Relaxed structures: amorphous As13Te56S31

A learned potential made each cell by melting and quenching, and DFT then relaxed it at 0 K.

A cell of the glass, with its volume free (As12S30Te54), relaxed in r2SCAN+rVV10:
96
Lattice="14.4653 0 0 0 14.4653 0 0 0 14.4653" pbc="T T T"
Te 4.169 9.814 0.001
Te 11.559 12.016 0.076
Te 13.949 1.331 1
Te 2.214 6.67 1.107
As 4.182 4.725 1.175
Te 9.267 7.036 1.302
Te 6.891 9.741 1.484
S 7.123 1.946 1.588
S 5.829 6.212 1.583
Te 11.322 5.235 1.732
Te 9.522 1.583 1.917
S 12.368 0.47 2.531
Te 0.267 3.872 2.506
Te 10.68 9.54 2.578
Te 12.869 7.812 2.706
Te 8.249 12.182 2.814
Te 4.822 13.929 2.77
Te 2.689 1.472 2.854
Te 2.994 11.734 2.918
S 1.231 6.258 3.218
Te 13.36 12.428 3.176
As 7.006 5.29 3.445
Te 0.273 9.876 3.517
Te 4.408 9.605 3.856
Te 11.234 3.614 4.113
Te 9.546 14.39 4.158
S 5.09 4.41 4.429
S 7.117 7.202 4.57
Te 7.956 11.093 5.325
Te 10.536 9.788 5.452
Te 5.484 13.497 5.542
Te 2.165 1.517 5.578
Te 13.347 4.708 5.623
Te 7.266 1.134 5.712
Te 9.613 6.923 5.758
Te 13.936 1.184 6.004
As 4.867 5.952 6.025
Te 13.789 12.896 5.992
Te 8.874 4.099 6.099
S 4.011 9.987 6.326
Te 0.312 9.359 6.391
S 2.251 10.948 6.459
S 2.871 5.012 6.723
Te 12.318 6.896 7.004
S 10.823 0.895 7.245
S 2.07 6.674 7.517
Te 5.243 2.347 7.586
Te 11.031 12.914 7.581
Te 6.651 4.728 7.85
S 7.591 9.492 8.021
S 3.466 13.763 8.255
S 10.9 10.034 8.352
Te 5.776 12.941 8.723
S 0.738 3.563 8.779
S 8.805 12.719 9.035
S 0.741 8.996 9.154
As 5.801 8.823 9.257
S 11.774 3.474 9.395
As 11.13 1.266 9.477
As 9.061 10.505 9.517
As 2.247 10.524 9.656
S 0.707 12.147 9.719
S 13.373 0.689 9.834
As 2.627 2.847 9.773
S 3.877 4.76 10.007
Te 2.404 6.676 10.026
As 2.02 13.989 10.001
Te 6.266 0.95 10.06
Te 10.054 7.136 10.25
As 13.736 2.889 10.389
Te 8.372 2.944 10.54
S 6.631 7.055 10.464
Te 12.785 7.062 10.595
S 6.074 10.251 11.011
S 3.436 13.198 11.598
S 1.915 2.543 11.932
Te 9.851 4.98 12.011
As 6.975 8.539 12.223
Te 2.139 9.529 12.299
Te 12.624 13.474 12.369
Te 7.797 14.176 12.409
S 11.058 0.842 12.737
As 4.135 2.546 12.665
Te 10.819 9.749 13.137
Te 12.781 7.772 13.346
S 5.038 7.903 13.288
S 4.301 4.755 13.412
Te 0.381 11.241 13.473
Te 7.611 2.356 13.607
Te 12.324 2.713 13.644
Te 2.215 13.493 13.652
Te 7.743 5.554 13.811
Te 5.898 12.688 13.782
S 7.597 10.879 13.907
Te 0.677 4.608 14.281
S 3.983 1.277 14.423

A cell of the glass, with its volume free (As14S31Te56), relaxed in r2SCAN+rVV10:
101
Lattice="14.7985 0 0 0 14.7985 0 0 0 14.7985" pbc="T T T"
Te 8.071 7.376 0.037
S 6.383 10.09 0.025
Te 12.257 12.243 0.039
S 4.277 7.076 0.151
S 2.494 8.148 0.471
Te 9.621 0.704 0.947
Te 11.515 4.959 1.527
Te 9.446 11.484 1.543
Te 13.508 9.748 1.705
Te 13.649 13.945 1.687
S 2.683 14.506 1.827
As 3.077 12.226 2.018
Te 3.303 4.067 2.335
S 5.309 12.682 2.327
S 1.942 7.704 2.368
Te 6.612 10.613 2.611
Te 6.053 3.968 2.745
Te 14.707 4.252 2.791
Te 10.848 8.705 2.853
Te 5.763 1.209 3.084
Te 11.769 1.406 3.378
Te 8.205 7.396 3.37
Te 3.343 9.225 3.72
Te 13.907 11.576 3.726
Te 10.274 12.911 3.676
S 7.882 0.592 3.778
Te 10.448 3.835 3.848
Te 14.316 1.979 4.317
Te 12.077 7.116 4.817
Te 0.735 5.948 4.952
Te 5.033 7.548 5.127
Te 2.476 13.693 5.059
Te 4.37 1.13 5.628
Te 0.419 9.791 5.565
Te 9.826 10.892 5.597
Te 6.949 11.39 5.585
S 8.204 6.45 5.695
Te 2.237 3.958 6.206
Te 8.666 2.069 6.32
Te 3.848 11.662 6.333
Te 6.198 3.353 6.4
Te 12.806 9.064 6.627
As 13.117 4.304 6.96
S 1.846 7.438 7.08
S 12.219 2.248 7.388
S 12.698 12.501 7.377
As 10.406 12.996 7.414
Te 9.115 7.71 7.489
Te 7.25 14.09 7.623
Te 4.326 8.04 7.78
S 9.039 3.467 8.336
S 12.042 5.601 8.441
Te 0.61 4.047 8.483
Te 6.982 9.342 8.477
S 0.981 13.007 8.606
Te 4.99 12.602 8.716
As 0.566 6.811 8.792
Te 4.661 2.904 8.895
As 13.675 13.887 8.941
As 10.941 2.721 9.226
S 9.786 11.951 9.314
S 10.722 0.43 9.35
S 7.211 0.652 9.632
Te 5.593 5.539 9.881
As 11.864 11.107 9.916
S 0.127 9.93 9.966
As 1.787 11.512 10.073
S 2.147 7.018 10.398
Te 13.056 5.271 10.746
S 10.208 7.466 10.848
S 12.886 12.899 10.806
As 9.061 0.074 10.884
Te 6.334 8.28 10.966
Te 2.699 3.503 11.138
S 1.456 1.393 11.337
As 12.399 7.798 11.318
Te 13.875 1.842 11.407
S 7.336 4.94 11.584
As 0.887 8.496 11.593
As 7.035 2.748 11.829
As 9.33 9.367 11.757
S 9.258 2.125 11.863
Te 5.185 12.585 11.852
S 1.312 12.699 11.967
S 11.293 10.597 12.063
S 2.717 9.607 12.317
Te 4.362 0.262 12.827
S 3.974 5.737 13.511
As 1.57 11.115 13.616
Te 7.305 11.882 13.558
Te 14.621 5.288 13.661
Te 11.271 14.721 13.675
Te 12.592 7.218 13.912
Te 13.319 2.776 13.959
S 9.73 8.936 13.991
S 6.723 2.794 14.086
Te 1.981 0.104 14.372
Te 3.007 3.541 14.396
Te 7.057 0.427 14.488
Te 9.322 4.944 14.619
S 3.48 11.76 14.619

A cell of the glass, with its volume free (As12S30Te54), relaxed in r2SCAN+rVV10:
96
Lattice="14.5919 0 0 0 14.5919 0 0 0 14.5919" pbc="T T T"
S 4.136 9.241 0.149
Te 11.375 7.313 0.38
Te 11.912 14.387 0.505
S 4.052 12.246 0.779
S 11.57 4.191 1.137
Te 9.351 10.646 1.184
Te 0.264 11.388 1.293
S 7.207 14.142 1.376
Te 14.588 14.122 1.447
S 14.52 5.459 1.581
Te 2.265 5.853 1.669
S 5.395 6.753 1.775
S 9.623 6.878 2.122
As 5.254 9.042 2.095
Te 3.227 14.121 2.052
Te 13.455 7.716 2.174
Te 12.649 2.355 2.302
S 8.306 3.791 2.328
As 10.24 4.839 2.882
Te 9.019 14.281 2.931
Te 11.954 10.478 3.007
Te 5.069 2.177 3.2
Te 2.251 2.627 3.404
S 3.591 9.213 3.706
Te 8.288 2.146 4.075
As 8.421 9.892 4.112
As 3.564 7.018 4.37
Te 13.772 3.776 4.522
Te 2.535 13 4.464
S 7.462 7.888 4.802
Te 5.462 4.333 4.875
S 10.544 9.597 4.85
S 1.434 6.708 5.072
Te 14.002 10.613 5.057
Te 5.197 12.028 5.077
S 7.744 11.188 5.78
S 13.43 14.201 5.844
Te 2.338 1.51 5.954
As 5.933 8.924 6.144
S 5.709 14.199 6.113
Te 12.453 1.947 6.177
S 4.512 7.134 6.443
Te 13.266 8.448 6.619
S 8.691 0.354 6.805
Te 11.102 5.441 6.779
As 1.267 8.095 6.871
S 0.241 13.808 7.221
Te 5.298 2.957 7.258
Te 1.436 3.821 7.29
Te 3.25 10.967 7.578
S 10.609 12.414 7.604
As 7.14 13.551 7.749
Te 9.742 7.628 7.78
Te 10.488 0.179 8.386
Te 9.768 3.61 8.491
Te 7.178 4.543 8.531
Te 13.977 2.659 8.7
S 1.087 6.736 8.725
Te 6.782 8.555 8.651
S 11.961 11.568 8.865
Te 5.337 10.893 9.287
Te 13.699 13.245 9.363
S 6.416 0.343 9.452
Te 3.277 6.889 9.727
Te 1.253 10.44 9.751
Te 3.401 1.747 10.278
Te 11.012 8.337 10.326
Te 2.214 13.907 10.256
Te 12.205 5.847 10.56
S 8.618 12.917 10.861
Te 1.365 3.546 10.998
As 6.415 13.344 11.111
Te 2.672 8.908 11.512
S 6.813 7.558 11.612
As 8.773 10.761 11.622
As 7.812 5.459 11.705
Te 9.252 2.382 11.848
Te 12.027 2.482 11.801
S 5.969 4.066 11.875
Te 12.637 14.48 12.397
Te 13.782 6.441 12.697
Te 12.65 9.212 12.844
S 6.36 0.225 12.876
S 7.037 10.641 12.942
Te 0.735 11.363 13.101
Te 3.026 13.016 13.189
Te 10.75 11.382 13.501
Te 7.891 8.292 13.735
Te 1.152 2.868 13.755
S 8.32 5.607 13.877
S 2.698 6.207 13.91
As 8.277 14.313 13.956
Te 3.712 2.013 14.057
S 9.019 1.885 14.18
As 4.824 7.101 14.174
Te 5.756 3.983 14.309

A cell of the glass, with its volume free (As14S32Te58), relaxed in r2SCAN+rVV10:
104
Lattice="14.7907 0 0 0 14.7907 0 0 0 14.7907" pbc="T T T"
Te 11.614 0.993 0.032
Te 1.453 7.068 0.167
Te 4.969 1.447 0.597
Te 3.385 4.821 0.641
S 13.919 4.978 0.848
As 0.743 0.994 0.979
S 5.655 10.21 1.135
Te 7.723 2.383 1.228
As 7.029 8.379 1.226
Te 10.377 11.497 1.34
Te 0.699 11.31 1.391
S 2.12 14.159 1.357
Te 14.483 8.809 1.741
Te 10.272 3.844 1.858
S 11.006 7.453 2.132
As 3.931 9.02 2.087
Te 12.684 14.242 2.074
S 13.554 3.498 2.25
S 5.155 7.229 2.437
S 6.881 13.246 2.609
Te 1.056 2.555 3.044
Te 4.156 1.518 3.289
Te 11.047 9.49 3.309
Te 9.096 6.107 3.351
As 7.569 11.026 3.54
As 8.739 14.008 3.638
Te 4.189 12.484 3.695
S 10.26 2.211 3.766
Te 4.841 4.16 3.772
Te 0.368 5.726 3.981
Te 12.412 1.273 4.21
Te 2.155 10.731 4.473
S 2.385 6.922 4.596
S 5.644 10.806 4.762
S 13.604 7.307 4.95
S 8.909 12.161 5.006
Te 7.309 4.252 5.063
Te 8.389 8.726 5.148
S 7.986 0.696 5.193
Te 13.52 12.299 5.623
S 12.157 4.334 5.799
Te 2.028 14.577 5.836
Te 5.837 7.861 6.049
As 6.648 14.22 6.477
S 2.656 6.628 6.589
Te 12.525 9.905 6.646
As 13.161 6.087 6.833
Te 14.764 1.391 6.902
Te 1.255 3.787 7.017
Te 1.569 11.942 6.97
Te 5.524 1.716 7.202
S 11.218 7.276 7.342
As 10.513 4.219 7.394
S 10.345 1.897 7.477
Te 6.936 5.812 7.579
Te 4.495 11.679 7.77
Te 1.58 8.653 7.937
Te 12.484 13.561 7.97
S 7.654 14.309 8.529
S 7.71 10.74 8.647
Te 4.389 8.699 8.817
Te 3.549 0.688 8.885
As 9.001 12.552 9.068
S 10.883 1.392 9.347
S 11.794 4.517 9.258
Te 12.613 11.148 9.302
As 11.255 6.751 9.613
S 8.034 3.536 9.73
Te 4.157 5.895 9.742
S 13.289 7.754 9.771
Te 1.5 3.786 9.908
Te 0.717 10.656 10.197
Te 6.919 7.444 10.268
Te 9 9.301 10.261
Te 4.459 12.803 10.277
Te 0.73 14.219 10.411
Te 14.328 2.021 10.576
As 8.938 1.694 10.653
S 4.06 1.612 11.147
S 8.458 13.177 11.214
Te 12.492 13.556 11.337
Te 2.147 6.703 11.527
As 8.726 4.71 11.689
Te 3.021 9.392 11.659
As 13.506 7.83 12.054
Te 5.719 11.002 12.104
Te 6.004 0.591 12.155
S 9.906 2.871 12.344
S 12.054 6.155 12.468
S 12.092 9.553 12.535
S 6.661 4.374 12.608
Te 10.275 12.423 12.602
Te 1.491 13.853 13.089
Te 10.29 7.953 13.312
Te 14.306 3.954 13.462
Te 14.158 12.129 13.772
Te 5.378 13.248 13.844
Te 2.116 2.83 13.928
S 6.607 7.514 13.97
S 9.384 5.436 14.305
Te 8.608 10.216 14.436
As 7.151 5.326 14.605
Te 9.043 0.076 14.746
S 3.185 8.689 14.703

A cell of the glass, with its volume free (As12S30Te54), relaxed in r2SCAN+rVV10:
96
Lattice="14.5861 0 0 0 14.5861 0 0 0 14.5861" pbc="T T T"
S 2.553 10.157 0.067
Te 14.006 5.339 0.799
Te 8.594 6.818 1.006
S 7.685 13.647 1.153
S 2.852 6.526 1.317
Te 8.396 9.55 1.308
Te 13.742 13.141 1.35
S 6.706 2.371 1.488
As 8.615 1.131 1.613
Te 5.739 10.085 1.649
Te 0.112 8.98 1.71
As 5.007 6.111 1.815
Te 3.327 13.496 1.855
Te 0.352 2.028 2.088
S 11.982 1.82 2.156
Te 10.686 3.874 2.231
Te 3.268 1.586 2.363
Te 12.742 7.182 2.519
Te 11.454 12.08 2.566
S 4.644 4.385 3.345
As 6.704 3.463 3.471
Te 0.077 14.321 3.742
Te 0.766 10.545 4.018
Te 0.74 3.941 4.173
Te 3.967 8.134 4.203
S 6.448 12.836 4.186
Te 8.768 6.532 4.439
Te 7.839 0.254 4.648
Te 12.042 1.166 4.818
S 5.996 1.811 4.946
Te 10.518 8.645 4.852
Te 12.709 11.644 4.961
Te 9.758 2.781 5.106
Te 2.215 2.01 5.536
Te 1.51 8.084 5.473
As 3.277 12.801 5.76
Te 12.852 7.455 5.855
S 7.514 10.035 5.985
As 6.665 12.133 6.323
S 1.296 12.128 6.432
S 1.863 5.664 6.633
S 4.625 11.216 6.72
Te 5.272 7.712 6.78
Te 8.298 5.719 7.022
Te 4.112 5.205 7.142
S 12.319 0.616 7.343
Te 10.676 4.356 7.299
Te 11.142 13.136 7.358
S 3.548 14.42 7.399
Te 9.367 9.955 7.609
Te 0.787 2.304 7.998
Te 6.434 0.971 8.332
S 8.831 1.476 8.484
Te 12.638 8.273 8.537
S 12.779 11.82 8.553
S 8.496 11.683 9.111
Te 1.862 13.842 9.085
Te 2.184 11.021 9.212
S 6.519 7.215 9.27
S 13.324 4.5 9.372
Te 11.439 6.111 9.759
Te 2.766 2.202 9.908
Te 1.402 7.148 9.859
Te 6.421 10.958 10.128
S 4.88 7.564 10.339
As 12.585 2.567 10.362
Te 3.722 5.385 10.392
Te 6.469 4.165 10.568
As 8.956 1.818 10.725
As 11.828 11.772 10.653
Te 5.99 14.465 10.764
S 10.176 14.487 10.886
S 10.594 3.371 11.154
S 3.53 10.874 11.235
S 12.879 9.923 11.323
S 13.143 13.384 11.622
As 0.835 4.201 11.753
Te 9.517 8.252 11.888
Te 5.276 2.294 12.195
S 13.839 2.673 12.306
Te 0.219 6.815 12.349
Te 7.66 10.316 12.567
As 11.543 0.005 12.738
Te 1.292 10.627 12.65
Te 1.398 13.596 12.809
Te 7.868 6.323 12.92
S 2.032 3.763 13.65
Te 4.914 9.605 13.585
As 8.458 13.813 13.607
As 3.202 5.767 13.727
Te 3.951 13.61 13.763
S 9.007 1.412 13.898
Te 13.249 10.067 13.903
S 10.573 12.881 13.878
Te 11.627 4.572 14.271
S 5.196 4.884 14.422

A cell of the glass, with its volume free (As14S32Te58), relaxed in r2SCAN+rVV10:
104
Lattice="14.8889 0 0 0 14.8889 0 0 0 14.8889" pbc="T T T"
S 1.169 12.578 0.522
Te 1.706 1.288 0.635
Te 12.67 8.704 0.677
Te 8.972 5.771 0.836
S 9.442 0.374 0.883
As 12.502 2.221 0.86
Te 5.361 5.298 0.85
S 11.924 13.278 0.89
Te 4.845 10.201 1.132
S 5.445 0.432 1.193
S 13.596 4.102 1.386
Te 7.065 8.271 1.357
Te 2.771 5.843 1.693
Te 7.902 1.998 1.901
S 14.363 7.399 1.859
Te 8.906 10.134 2.185
S 12.845 10.522 2.396
As 10.248 13.724 2.371
As 13.401 0.651 2.671
Te 2.133 11.869 2.706
Te 9.98 3.569 3.029
As 0.214 3.608 3.103
Te 5.398 14.021 3.116
Te 3.396 8.006 3.346
Te 3.55 2.926 3.401
Te 6.082 4.309 3.379
As 12.978 6.435 3.39
S 11.534 0.019 3.822
As 14.28 9.587 3.858
S 13.778 2.204 4.278
S 14.74 5.437 4.444
Te 7.721 0.267 4.474
Te 4.99 10.764 4.504
Te 0.508 13.014 4.591
Te 3.732 0.713 4.942
Te 8.064 9.881 4.916
S 12.884 8.129 4.952
Te 5.254 6.992 5.331
Te 10.575 11.109 5.251
S 13.917 11.225 5.462
Te 9.725 2.599 5.664
Te 9.549 7.221 5.885
S 7.622 3.617 6.212
S 11.278 5.441 6.405
Te 2.653 4.722 6.6
S 13.249 14.7 6.775
Te 7.52 13.621 6.976
S 4.353 8.212 7.225
Te 4.604 10.752 7.2
As 11.12 13.99 7.185
Te 0.925 8.923 7.262
S 5.167 13.54 7.302
Te 1.431 2.421 7.417
Te 7.688 5.907 7.5
Te 13.174 6.14 7.725
As 10.489 10.569 7.781
Te 7.669 10.813 8.072
Te 5.626 2.363 8.273
Te 1.679 6.549 8.546
S 10.291 0.722 8.571
As 14.692 14.645 8.554
Te 13.426 8.857 8.72
S 11.446 12.377 8.724
S 0.377 12.463 8.786
As 12.179 1.78 9.254
S 5.77 4.412 9.517
Te 7.412 8.181 9.647
Te 3.334 1.666 9.71
S 10.577 8.11 9.687
S 12.469 5.225 9.841
As 10.263 5.904 10.101
S 13.242 0.008 10.257
Te 4.714 7.702 10.28
Te 4.654 13.239 10.272
Te 0.245 3.581 10.584
Te 2.982 4.357 10.567
Te 7.108 14.475 10.73
S 1.81 10.68 11.02
S 11.286 2.618 11.117
As 0.375 12.412 11.081
Te 8.704 12.192 11.258
Te 7.178 3.435 11.847
S 1.493 14.292 11.76
Te 12.917 10.455 11.853
Te 10.368 9.358 12.056
Te 9.96 0.833 12.172
Te 6.747 10.396 12.292
S 10.473 5.63 12.359
S 12.118 12.7 12.435
Te 5.125 1.623 12.614
Te 13.867 7.178 12.803
Te 3.549 13.467 12.886
Te 5.016 7.863 13.042
Te 14.388 4.366 13.107
Te 8.526 6.846 13.243
Te 1.763 7.585 13.155
As 2.295 10.218 13.224
S 8.783 2.422 13.508
Te 2.813 3.055 13.609
As 10.522 12.625 14.045
Te 14.242 1.095 14.073
S 0.431 10.969 14.397
Te 6.159 12.129 14.421
S 10.379 10.392 14.456
